Relaxed structures from a DFT study of the gas-phase addition MoO2Cl2 + SiH2Cl2 → MoO(SiH2ClO)Cl3

They can include metastable forms and fragments. Learned potentials proposed many of the starting structures.

A free molecule (4 Cl, 2 H, 1 Mo, 2 O and 1 Si atoms, singlet), relaxed in ωB97X-D3(BJ):
10
pbc="F F F"
Mo -1.091 -0.227 0.778
Cl -3.055 -0.522 -0.33
Cl -1.469 2.021 0.555
Cl -0.546 -2.326 0
O -1.45 -0.503 2.343
O 0.726 0.134 0.744
Si 1.652 0.311 -0.617
H 2.505 -0.879 -0.774
H 2.398 1.577 -0.521
Cl 0.33 0.415 -2.178
